Relaxed surfaces of ZnTaNbO6 (P21212)

Miller indices refer to the conventional cell with roughly a = 5.0 Å, b = 14.2 Å, c = 5.7 Å. A slab's termination, or an adsorbate's site, needn't be the most stable one. Unless it was free, the lattice is the bulk crystal's, which may come from another functional.

A (010) slab with H added as an adsorbate (1 H, 8 Nb, 48 O, 8 Ta and 8 Zn atoms, net moment 1 μB), relaxed in RPBE with the first 58 atoms held:
73
Lattice="5.1035 0 0 0 11.8327 0 0 0 29.3826" pbc="T T F"
Zn 2.536 0.544 6.945
Zn 5.054 8.258 6.969
O 1.818 2.25 7.186
O 4.371 6.559 7.236
O 4.393 0.655 7.259
O 1.831 8.171 7.26
O 4.079 9.776 7.577
O 1.532 10.883 7.56
O 4.129 3.837 7.703
O 1.587 4.977 7.695
Nb 2.456 3.408 8.422
Ta 5.018 5.403 8.498
Nb 2.447 9.249 8.572
Ta 5.013 11.4 8.594
O 0.769 9.572 9.677
O 3.345 11.139 9.706
O 0.855 0.721 9.827
O 0.799 3.65 9.787
O 3.394 5.236 9.814
O 3.358 2.22 9.91
O 0.837 6.631 9.88
O 3.369 8.137 9.859
Ta 2.478 0.515 11.127
Nb 4.983 2.588 11.091
Ta 2.443 6.342 11.063
Nb 5.026 8.416 11.174
O 4.155 0.855 12.014
O 1.561 2.083 12.01
O 4.129 6.835 12.022
O 1.599 8.056 12
O 4.241 3.729 12.298
O 1.683 5.197 12.295
O 4.259 9.636 12.272
O 1.706 11.115 12.268
Zn 2.532 3.545 13.428
Zn 0.021 11.412 13.431
Zn 5.082 5.496 13.452
Zn 2.571 9.461 13.455
O 0.845 3.719 14.61
O 3.397 5.198 14.614
O 0.863 9.646 14.585
O 3.42 11.113 14.587
O 0.975 0.919 14.86
O 3.504 2.139 14.883
O 0.949 6.771 14.869
O 3.543 7.999 14.872
Nb 0.078 2.5 15.708
Ta 2.661 0.426 15.819
Ta 2.625 6.431 15.756
Nb 0.12 8.504 15.791
O 4.266 0.715 17.002
O 1.734 2.221 17.023
O 1.745 8.137 16.972
O 4.248 6.637 17.056
O 4.305 9.566 17.096
O 1.709 11.153 17.068
O 4.335 3.655 17.206
O 1.758 5.223 17.176
Ta 0.09 5.397 18.269
Ta 0.047 11.325 18.338
Nb 2.645 3.273 18.391
Nb 2.625 9.285 18.435
O 0.98 9.802 19.172
O 3.537 10.899 19.186
O 1.011 3.779 19.274
O 3.571 4.902 19.36
O 0.811 0.726 19.629
O 3.301 2.09 19.586
O 0.697 6.512 19.607
O 3.23 8.136 19.67
H 1.783 0.785 19.773
Zn 2.547 6.386 19.94
Zn 5.03 2.53 20.646

A (010) slab with H added as an adsorbate (1 H, 8 Nb, 48 O, 8 Ta and 8 Zn atoms, net moment 1 μB), relaxed in RPBE with the first 58 atoms held:
73
Lattice="5.1035 0 0 0 11.8327 0 0 0 29.3826" pbc="T T F"
Zn 2.536 0.544 6.945
Zn 5.054 8.258 6.969
O 1.818 2.25 7.186
O 4.371 6.559 7.236
O 4.393 0.655 7.259
O 1.831 8.171 7.26
O 4.079 9.776 7.577
O 1.532 10.883 7.56
O 4.129 3.837 7.703
O 1.587 4.977 7.695
Nb 2.456 3.408 8.422
Ta 5.018 5.403 8.498
Nb 2.447 9.249 8.572
Ta 5.013 11.4 8.594
O 0.769 9.572 9.677
O 3.345 11.139 9.706
O 0.855 0.721 9.827
O 0.799 3.65 9.787
O 3.394 5.236 9.814
O 3.358 2.22 9.91
O 0.837 6.631 9.88
O 3.369 8.137 9.859
Ta 2.478 0.515 11.127
Nb 4.983 2.588 11.091
Ta 2.443 6.342 11.063
Nb 5.026 8.416 11.174
O 4.155 0.855 12.014
O 1.561 2.083 12.01
O 4.129 6.835 12.022
O 1.599 8.056 12
O 4.241 3.729 12.298
O 1.683 5.197 12.295
O 4.259 9.636 12.272
O 1.706 11.115 12.268
Zn 2.532 3.545 13.428
Zn 0.021 11.412 13.431
Zn 5.082 5.496 13.452
Zn 2.571 9.461 13.455
O 0.845 3.719 14.61
O 3.397 5.198 14.614
O 0.863 9.646 14.585
O 3.42 11.113 14.587
O 0.975 0.919 14.86
O 3.504 2.139 14.883
O 0.949 6.771 14.869
O 3.543 7.999 14.872
Nb 0.078 2.5 15.708
Ta 2.661 0.426 15.819
Ta 2.625 6.431 15.756
Nb 0.12 8.504 15.791
O 4.266 0.715 17.002
O 1.734 2.221 17.023
O 1.745 8.137 16.972
O 4.248 6.637 17.056
O 4.305 9.566 17.096
O 1.709 11.153 17.068
O 4.335 3.655 17.206
O 1.758 5.223 17.176
Nb 2.646 3.388 18.254
Ta 0.175 5.606 18.342
Ta 0.082 11.332 18.377
Nb 2.678 9.251 18.459
O 0.98 9.735 19.239
O 3.545 10.85 19.197
O 1.013 3.945 19.3
O 3.574 5.076 19.346
O 0.801 6.777 19.539
O 0.704 0.689 19.616
O 3.27 2.352 19.596
O 3.355 8.107 19.64
H 3.032 5.823 19.672
Zn 0.053 2.407 19.897
Zn 0.078 8.33 20.708

A (010) slab (8 Nb, 48 O, 8 Ta and 8 Zn atoms), relaxed in RPBE with the first 58 atoms held:
72
Lattice="5.1035 0 0 0 11.8327 0 0 0 29.3826" pbc="T T F"
Zn 2.536 0.544 6.945
Zn 5.054 8.258 6.969
O 1.818 2.25 7.186
O 4.371 6.559 7.236
O 4.393 0.655 7.259
O 1.831 8.171 7.26
O 4.079 9.776 7.577
O 1.532 10.883 7.56
O 4.129 3.837 7.703
O 1.587 4.977 7.695
Nb 2.456 3.408 8.422
Ta 5.018 5.403 8.498
Nb 2.447 9.249 8.572
Ta 5.013 11.4 8.594
O 0.769 9.572 9.677
O 3.345 11.139 9.706
O 0.855 0.721 9.827
O 0.799 3.65 9.787
O 3.394 5.236 9.814
O 3.358 2.22 9.91
O 0.837 6.631 9.88
O 3.369 8.137 9.859
Ta 2.478 0.515 11.127
Nb 4.983 2.588 11.091
Ta 2.443 6.342 11.063
Nb 5.026 8.416 11.174
O 4.155 0.855 12.014
O 1.561 2.083 12.01
O 4.129 6.835 12.022
O 1.599 8.056 12
O 4.241 3.729 12.298
O 1.683 5.197 12.295
O 4.259 9.636 12.272
O 1.706 11.115 12.268
Zn 2.532 3.545 13.428
Zn 0.021 11.412 13.431
Zn 5.082 5.496 13.452
Zn 2.571 9.461 13.455
O 0.845 3.719 14.61
O 3.397 5.198 14.614
O 0.863 9.646 14.585
O 3.42 11.113 14.587
O 0.975 0.919 14.86
O 3.504 2.139 14.883
O 0.949 6.771 14.869
O 3.543 7.999 14.872
Nb 0.078 2.5 15.708
Ta 2.661 0.426 15.819
Ta 2.625 6.431 15.756
Nb 0.12 8.504 15.791
O 4.266 0.715 17.002
O 1.734 2.221 17.023
O 1.745 8.137 16.972
O 4.248 6.637 17.056
O 4.305 9.566 17.096
O 1.709 11.153 17.068
O 4.335 3.655 17.206
O 1.758 5.223 17.176
Nb 2.657 3.333 18.309
Ta 0.09 5.483 18.288
Ta 0.085 11.319 18.384
Nb 2.648 9.325 18.462
O 0.973 9.752 19.179
O 3.516 10.895 19.189
O 1.025 3.86 19.305
O 3.571 4.968 19.322
O 0.733 0.643 19.645
O 3.273 2.258 19.624
O 0.709 6.573 19.622
O 3.286 8.166 19.696
Zn 0.05 2.342 19.915
Zn 2.565 6.46 19.935

A (011) slab (8 Nb, 48 O, 8 Ta and 8 Zn atoms), relaxed in RPBE:
72
Lattice="5.1035 0 0 0 15.6445 0 0 0 25.4113" pbc="T T F"
O 3.66 6.29 7.419
O 1.429 14.112 7.461
O 4.18 9.078 8.134
O 0.923 1.272 8.175
O 1.569 4.254 8.32
Zn 0.074 5.5 8.345
Zn 5.023 13.283 8.34
Nb 2.961 7.685 8.367
O 3.526 12.076 8.376
Ta 2.15 15.502 8.417
O 1.059 7.299 8.693
O 4.044 15.124 8.707
O 3.302 1.931 9.319
O 1.781 9.759 9.319
Nb 2.361 3.62 9.803
Nb 4.908 0.988 9.928
O 4.057 4.557 9.919
Ta 0.19 8.796 9.919
Ta 2.729 11.427 9.877
O 1.033 12.387 9.955
O 3.649 7.448 10.097
O 1.469 15.272 10.143
O 0.736 2.574 10.626
O 4.332 10.341 10.623
O 1.511 5.039 11.038
O 3.604 12.858 11.083
O 4.225 0.237 11.495
O 0.9 8.035 11.493
Ta 4.955 4.337 11.818
Zn 2.497 6.819 11.9
Nb 0.16 12.215 11.852
O 3.314 3.139 12.035
O 1.827 10.98 12.015
Zn 2.605 14.709 11.969
O 4.226 5.889 12.476
O 0.882 13.733 12.515
O 1.674 0.815 12.935
O 3.434 8.615 12.896
O 0.762 3.564 13.376
Zn 0.053 7.639 13.442
O 4.379 11.368 13.396
Zn 5.049 15.529 13.511
Ta 2.404 2.366 13.593
Nb 2.712 10.133 13.56
O 1.674 6.467 13.916
O 3.452 14.313 13.918
O 1.052 9.49 14.328
O 4.063 1.664 14.374
O 3.288 4.13 14.785
O 1.78 12.007 14.788
O 4.021 7.076 15.268
O 1.097 14.9 15.315
O 1.505 2.146 15.492
Nb 2.356 5.715 15.483
O 3.585 9.961 15.456
Ta 0.177 10.921 15.534
Ta 2.741 13.552 15.492
Nb 4.912 3.084 15.608
O 0.751 4.772 16.092
O 4.333 12.589 16.092
O 1.493 7.224 16.704
O 3.611 15.049 16.719
Ta 4.702 6.846 16.994
O 0.974 10.272 17.035
Nb 0.409 14.663 17.045
Zn 2.626 1.204 17.066
O 4.121 2.45 17.091
Zn 2.471 9.065 17.072
O 3.475 5.432 17.236
O 1.629 13.27 17.277
O 1.108 0.413 17.993
O 3.981 8.236 17.951

A (011) slab with H added as an adsorbate (1 H, 8 Nb, 48 O, 8 Ta and 8 Zn atoms, net moment 1 μB), relaxed in RPBE with the first 48 atoms held:
73
Lattice="5.1035 0 0 0 15.6445 0 0 0 25.4113" pbc="T T F"
O 3.66 6.29 6.169
O 1.429 14.112 6.211
O 0.923 1.272 6.925
O 4.18 9.078 6.884
O 1.569 4.254 7.07
Zn 0.074 5.5 7.095
Nb 2.961 7.685 7.117
O 3.526 12.076 7.126
Zn 5.023 13.283 7.09
Ta 2.15 15.502 7.167
O 1.059 7.299 7.443
O 4.044 15.124 7.457
O 3.302 1.931 8.069
O 1.781 9.759 8.069
Nb 2.361 3.62 8.553
Ta 2.729 11.427 8.627
Nb 4.908 0.988 8.678
O 4.057 4.557 8.669
Ta 0.19 8.796 8.669
O 1.033 12.387 8.705
O 3.649 7.448 8.847
O 1.469 15.272 8.893
O 0.736 2.574 9.376
O 4.332 10.341 9.373
O 1.511 5.039 9.788
O 3.604 12.858 9.833
O 4.225 0.237 10.245
O 0.9 8.035 10.243
Ta 4.955 4.337 10.568
Nb 0.16 12.215 10.602
Zn 2.497 6.819 10.65
Zn 2.605 14.709 10.719
O 3.314 3.139 10.785
O 1.827 10.98 10.765
O 4.226 5.889 11.226
O 0.882 13.733 11.265
O 3.434 8.615 11.646
O 1.674 0.815 11.685
O 0.762 3.564 12.126
O 4.379 11.368 12.146
Zn 0.053 7.639 12.192
Ta 2.404 2.366 12.343
Nb 2.712 10.133 12.31
Zn 5.049 15.529 12.261
O 1.674 6.467 12.666
O 3.452 14.313 12.668
O 4.063 1.664 13.124
O 1.052 9.49 13.078
O 3.338 4.112 13.584
O 1.789 11.984 13.557
O 4.126 6.992 13.987
O 1.094 14.884 14.068
O 1.5 2.161 14.235
O 3.608 9.942 14.213
Ta 2.746 13.568 14.247
Nb 2.314 5.763 14.251
Ta 0.204 10.923 14.298
Nb 4.852 3.076 14.376
O 4.326 12.564 14.841
O 0.679 4.786 15.052
O 1.575 7.333 15.507
O 3.596 15.03 15.465
Ta 4.854 6.562 15.617
Zn 2.562 9.014 15.716
Zn 2.56 1.242 15.786
O 0.955 10.225 15.823
Nb 0.398 14.651 15.8
O 4.095 2.419 15.874
O 1.611 13.25 16.031
O 3.396 5.511 16.105
O 4.21 8.234 16.692
H 4.888 8.949 16.67
O 1.098 0.389 16.753
